Relaxed crystal structures

Zr15WO32 (P1), relaxed in r2SCAN:
{"group": "P1", "cell": {"a": 7.315, "b": 11.286, "c": 7.324, "alpha": 108.29, "beta": 88.11, "gamma": 71.79}, "sites": [["W", "1a", 0.4567, 0.8876, 0.584], ["Zr", "1a", 0.0507, 0.1149, 0.9157], ["Zr", "1a", 0.0849, 0.1144, 0.4521], ["Zr", "1a", 0.417, 0.8833, 0.0455], ["Zr", "1a", 0.8003, 0.6158, 0.1649], ["Zr", "1a", 0.6994, 0.3838, 0.3357], ["Zr", "1a", 0.6642, 0.3844, 0.8012], ["Zr", "1a", 0.8344, 0.6165, 0.6983], ["Zr", "1a", 0.9498, 0.8853, 0.0842], ["Zr", "1a", 0.5472, 0.115, 0.4179], ["Zr", "1a", 0.5827, 0.1166, 0.9526], ["Zr", "1a", 0.9174, 0.8845, 0.5505], ["Zr", "1a", 0.3031, 0.6178, 0.6642], ["Zr", "1a", 0.1984, 0.3857, 0.8358], ["Zr", "1a", 0.1641, 0.3854, 0.3022], ["Zr", "1a", 0.3356, 0.6183, 0.2004], ["O", "1a", 0.8785, 0.9783, 0.8594], ["O", "1a", 0.6174, 0.022, 0.6398], ["O", "1a", 0.8593, 0.0225, 0.381], ["O", "1a", 0.6389, 0.9785, 0.1215], ["O", "1a", 0.6188, 0.5219, 0.642], ["O", "1a", 0.882, 0.4777, 0.857], ["O", "1a", 0.644, 0.4777, 0.1184], ["O", "1a", 0.8578, 0.5221, 0.3817], ["O", "1a", 0.9792, 0.2893, 0.3959], ["O", "1a", 0.5218, 0.7093, 0.1016], ["O", "1a", 0.8885, 0.7128, 0.9805], ["O", "1a", 0.6038, 0.2893, 0.521], ["O", "1a", 0.8943, 0.2082, 0.7306], ["O", "1a", 0.6006, 0.79, 0.7647], ["O", "1a", 0.2276, 0.7883, 0.8995], ["O", "1a", 0.2682, 0.2108, 0.605], ["O", "1a", 0.3797, 0.9734, 0.3607], ["O", "1a", 0.1224, 0.0227, 0.1401], ["O", "1a", 0.3624, 0.0201, 0.8732], ["O", "1a", 0.1469, 0.974, 0.6214], ["O", "1a", 0.1179, 0.5227, 0.1424], ["O", "1a", 0.3817, 0.4804, 0.3579], ["O", "1a", 0.1428, 0.4791, 0.6185], ["O", "1a", 0.3581, 0.5224, 0.8812], ["O", "1a", 0.4792, 0.2897, 0.8952], ["O", "1a", 0.0198, 0.7112, 0.6058], ["O", "1a", 0.3918, 0.7172, 0.4797], ["O", "1a", 0.1055, 0.2892, 0.0208], ["O", "1a", 0.3933, 0.2102, 0.2308], ["O", "1a", 0.098, 0.7885, 0.2694], ["O", "1a", 0.7203, 0.7896, 0.4049], ["O", "1a", 0.769, 0.2101, 0.1058]]}
